Relaxed structures: P63/mmc ZrNi3(0001) on I4/mmm MoSi2(110)

3 cells of ZrNi3(0001) on 4 of MoSi2(110), with [01-10] along [1-11]; the film is strained by −0.5% and −0.7% in the plane and +0.6% along its normal. The learned potential PET-MAD placed the film on the substrate, for up to three pairs of terminations. DFT then relaxed up to 6 Å on each side of the interface, with the rest of the substrate held and the rest of the film rigid, and the same atoms of each slab alone.

The interface (24 Mo, 54 Ni, 48 Si and 18 Zr atoms), relaxed in r2SCAN+rVV10:
144
Lattice="9.0313 0 0 -4.5019 7.8293 0 0 0 38.4" pbc="T T F"
Si 3.409 0.65 7.146
Si 7.925 0.65 7.146
Si -1.139 3.279 7.149
Si 3.377 3.279 7.149
Si 1.158 4.564 7.146
Si 5.674 4.564 7.146
Si -3.39 7.193 7.149
Si 1.126 7.193 7.149
Mo 1.136 1.962 7.23
Mo 5.652 1.962 7.23
Mo -1.115 5.877 7.23
Mo 3.401 5.877 7.23
Mo 0.001 0.001 9.416
Mo 4.517 0.001 9.416
Si 2.251 1.311 9.374
Si 6.767 1.311 9.374
Si 0.016 2.605 9.375
Si 4.531 2.605 9.375
Mo -2.25 3.915 9.416
Mo 2.266 3.915 9.416
Si 0 5.226 9.374
Si 4.516 5.226 9.374
Si -2.235 6.52 9.375
Si 2.28 6.52 9.375
Si 3.398 0.646 11.641
Si 7.914 0.646 11.641
Mo 1.132 1.957 11.641
Mo 5.648 1.957 11.641
Si -1.134 3.268 11.641
Si 3.382 3.268 11.641
Si 1.147 4.561 11.641
Si 5.663 4.561 11.641
Mo -1.119 5.872 11.641
Mo 3.397 5.872 11.641
Si -3.385 7.183 11.641
Si 1.131 7.183 11.641
Mo 4.517 0.001 13.885
Si 2.251 1.311 13.915
Si 6.765 1.311 13.899
Si 0.015 2.603 13.899
Si 4.532 2.602 13.9
Mo 2.265 3.914 13.881
Mo 6.78 3.913 13.891
Si -0.002 5.224 13.9
Si 4.515 5.225 13.899
Si -2.236 6.516 13.9
Si 2.28 6.518 13.914
Mo -4.502 7.828 13.881
Si 7.908 0.651 16.147
Mo 1.134 1.949 16.132
Mo 5.645 1.95 16.144
Si 3.391 3.264 16.146
Mo -1.115 5.877 16.135
Mo 3.391 5.869 16.131
Si 3.398 0.641 16.17
Si -1.117 3.263 16.167
Si 1.148 4.553 16.151
Si 5.652 4.571 16.167
Si -3.39 7.178 16.151
Si 1.129 7.178 16.17
Mo 2.27 3.897 18.284
Mo -2.215 3.974 18.303
Mo 4.514 7.823 18.284
Mo 4.526 0.014 18.386
Si 2.216 1.258 18.406
Si 6.776 1.371 18.409
Si 4.581 2.641 18.408
Si 0.047 5.209 18.41
Si 2.254 6.461 18.405
Si -2.271 6.551 18.412
Si 0.015 2.593 18.681
Si 4.508 5.216 18.681
Ni 5.299 1.343 20.497
Ni 0.773 6.434 20.478
Ni -1.564 7.787 20.481
Ni 0.804 1.245 20.551
Ni 7.46 2.564 20.559
Ni 5.282 3.824 20.561
Ni 0.765 3.922 20.567
Ni 2.953 5.226 20.551
Ni -3.738 6.526 20.565
Zr 3.015 2.586 20.733
Zr 3.013 7.811 20.733
Zr -1.508 5.186 20.774
Ni 2.201 1.189 22.74
Ni 6.712 1.369 22.747
Ni 4.619 2.58 22.747
Ni 2.203 3.994 22.737
Ni 0.127 5.189 22.748
Ni 2.209 6.409 22.741
Ni -2.32 6.604 22.747
Ni -4.391 7.809 22.736
Zr 0.004 7.799 22.69
Zr -0.003 2.579 22.762
Ni 6.707 3.774 22.755
Zr 4.513 5.191 22.762
Ni 0.803 1.193 24.878
Ni 5.304 1.349 24.862
Zr 3.008 2.588 24.894
Ni 7.422 2.582 24.879
Ni 5.317 3.8 24.879
Ni 0.802 3.978 24.875
Zr -1.503 5.194 24.894
Ni 2.911 5.199 24.878
Ni 0.798 6.426 24.861
Ni -3.706 6.586 24.875
Ni -1.582 7.803 24.861
Zr 3.021 7.806 24.894
Ni 2.203 1.193 27.01
Ni 6.721 1.373 27.011
Zr 0 2.588 27.021
Ni 4.619 2.589 27.01
Ni 6.723 3.802 27.01
Ni 2.21 3.983 27.011
Ni 0.108 5.199 27.01
Zr 4.52 5.198 27.021
Ni 2.212 6.412 27.01
Ni -2.302 6.592 27.011
Ni -4.403 7.809 27.01
Zr 0.009 7.808 27.021
Zr 3.01 2.587 29.14
Zr -1.501 5.197 29.14
Zr 3.019 7.806 29.14
Ni 0.789 1.213 29.16
Ni 5.307 1.354 29.158
Ni 7.445 2.587 29.16
Ni 5.31 3.823 29.16
Ni 0.796 3.964 29.158
Ni 2.934 5.197 29.16
Ni 0.799 6.433 29.16
Ni -3.715 6.573 29.158
Ni -1.577 7.807 29.16
Ni 2.245 1.266 31.225
Ni 6.762 1.301 31.224
Ni 4.532 2.587 31.225
Ni 2.251 3.91 31.224
Ni 6.766 3.876 31.225
Ni 0.021 5.197 31.225
Ni -2.26 6.52 31.224
Ni 2.255 6.486 31.225
Ni 4.541 7.807 31.225
Zr 0.001 2.589 31.291
Zr 4.522 5.199 31.291
Zr 0.011 7.809 31.291

The strained slab of P63/mmc ZrNi3(0001) alone (54 Ni and 18 Zr atoms), relaxed in r2SCAN+rVV10:
72
Lattice="9.0313 0 0 -4.5019 7.8293 0 0 0 24" pbc="T T F"
Ni 0.745 1.297 6.736
Ni 5.26 1.271 6.74
Ni -1.489 2.59 6.736
Zr 3.013 2.591 6.676
Ni 0.749 3.881 6.74
Ni 5.265 3.907 6.736
Zr -1.498 5.2 6.676
Ni 3.031 5.199 6.736
Ni 0.754 6.516 6.736
Ni 5.269 6.49 6.74
Ni -1.48 7.809 6.736
Zr 3.022 7.81 6.676
Ni 2.214 1.209 8.788
Ni 6.732 1.357 8.79
Zr 0.001 2.588 8.833
Ni 4.601 2.59 8.79
Ni 6.734 3.819 8.788
Ni 2.221 3.967 8.79
Ni 0.09 5.2 8.79
Zr 4.521 5.198 8.833
Ni 2.223 6.429 8.788
Ni -2.291 6.577 8.79
Ni -4.421 7.809 8.79
Zr 0.01 7.808 8.833
Ni 0.803 1.193 10.943
Ni 5.318 1.371 10.942
Zr 3.012 2.589 10.92
Ni 7.423 2.588 10.943
Ni 5.323 3.803 10.943
Ni 0.807 3.981 10.942
Zr -1.499 5.199 10.92
Ni 2.912 5.197 10.943
Ni 0.812 6.413 10.943
Ni -3.704 6.591 10.942
Ni -1.599 7.807 10.943
Zr 3.021 7.809 10.92
Ni 2.203 1.192 13.063
Ni 6.721 1.372 13.064
Zr 0.001 2.588 13.074
Ni 4.62 2.588 13.063
Ni 6.723 3.802 13.063
Ni 2.21 3.982 13.064
Ni 0.108 5.198 13.063
Zr 4.521 5.197 13.074
Ni 2.212 6.412 13.063
Ni -2.301 6.592 13.064
Ni -4.403 7.808 13.063
Zr 0.01 7.807 13.074
Ni 0.79 1.213 15.213
Ni 5.308 1.353 15.211
Zr 3.011 2.586 15.193
Ni 7.446 2.587 15.212
Ni 5.31 3.823 15.213
Ni 0.797 3.963 15.211
Zr -1.5 5.196 15.193
Ni 2.934 5.196 15.212
Ni 0.799 6.432 15.213
Ni -3.715 6.573 15.211
Ni -1.577 7.806 15.212
Zr 3.02 7.806 15.193
Ni 2.246 1.265 17.278
Ni 6.762 1.3 17.277
Zr 0.002 2.589 17.344
Ni 4.532 2.587 17.278
Ni 2.251 3.91 17.277
Ni 6.766 3.875 17.278
Ni 0.021 5.197 17.278
Zr 4.522 5.199 17.344
Ni -2.26 6.519 17.277
Ni 2.255 6.485 17.278
Zr 0.011 7.808 17.344
Ni 4.542 7.806 17.278
